Orthorhombic Ba4BiTaO8 from first principles

Ba4BiTaO8 was derived from Ba4BiSbO8 (Cmmm; itself a constructed crystal) by replacing Sb by Ta.

Structure relaxed by r2SCAN in our DFT code. Also run on that structure: G0W0@r2SCAN (VASP). Relaxed separately: PBEsol (our DFT code).

Computing times, on virtual CPUs of a shared AMD EPYC server
Method | k-points | One run
r2SCAN (our DFT code) | 4×4×4 | 44 s on 1 CPU
PBEsol (our DFT code) | 4×4×4 | 28 s on 1 CPU
r2SCAN+D3(BJ) (our DFT code) | 4×4×4 | 36 s on 1 CPU
r2SCANh (our DFT code) | 3×3×2 | 70 s on 1 CPU
HSE06 (VASP) | 3×3×2 | not given
G0W0@r2SCAN (VASP) | 2×2×2 | not given
evGW0@PBEsol (VASP) | 2×2×2 | not given
One run is the wall time to compute the 14-atom cell from scratch, at fixed geometry with those k-points, plus any analysis of its bands, orbitals and charges, which differs between methods.

A machine-learned potential finds that this structure, once disturbed, distorts and gains at least 7 meV per atom. The G0W0@r2SCAN gap is rough, as its basis and k-mesh aren't fully converged. Spin-orbit coupling is left out of the properties listed below, though the crystal holds Bi.

Property | r2SCAN | G0W0@r2SCAN | PBEsol
Band gap (eV) | 2.41 | 2.92 | 2.07
Formation energy (eV/atom) | −2.776 | n/a | −2.620
Volume per atom (Å³) | 17.76 | n/a | 17.41
Harmonic-mean electron mass (m_e) | 0.568 | n/a | 0.558
Mean electronic permittivity | 4.54 | n/a | 5.01

In r2SCAN the gap is indirect; the valence edge is mainly O p and Bi s; the conduction edge is mainly Ba d. The self-consistent evGW0@PBEsol in the program VASP gives a band gap of 2.93 eV.

At 0 K, r2SCAN finds it unstable, with imaginary vibration at the zone centre (down to 95i cm⁻¹).

The crystal is orthorhombic (Cmmm). Its primitive cell in extended XYZ format, in Å:
14
Lattice="3.0189 -6.7382 0 3.0189 6.7382 0 0 0 6.1116" pbc="T T T"
O 3.019 -4.406 0
O 3.019 4.406 0
O 3.019 -2.033 3.056
O 3.019 2.033 3.056
O 1.609 0 1.672
O 4.429 0 4.439
O 4.429 0 1.672
O 1.609 0 4.439
Ta 3.019 0 3.056
Ba 3.019 -1.949 0
Ba 3.019 1.949 0
Ba 3.019 -4.746 3.056
Ba 3.019 4.746 3.056
Bi 0 0 0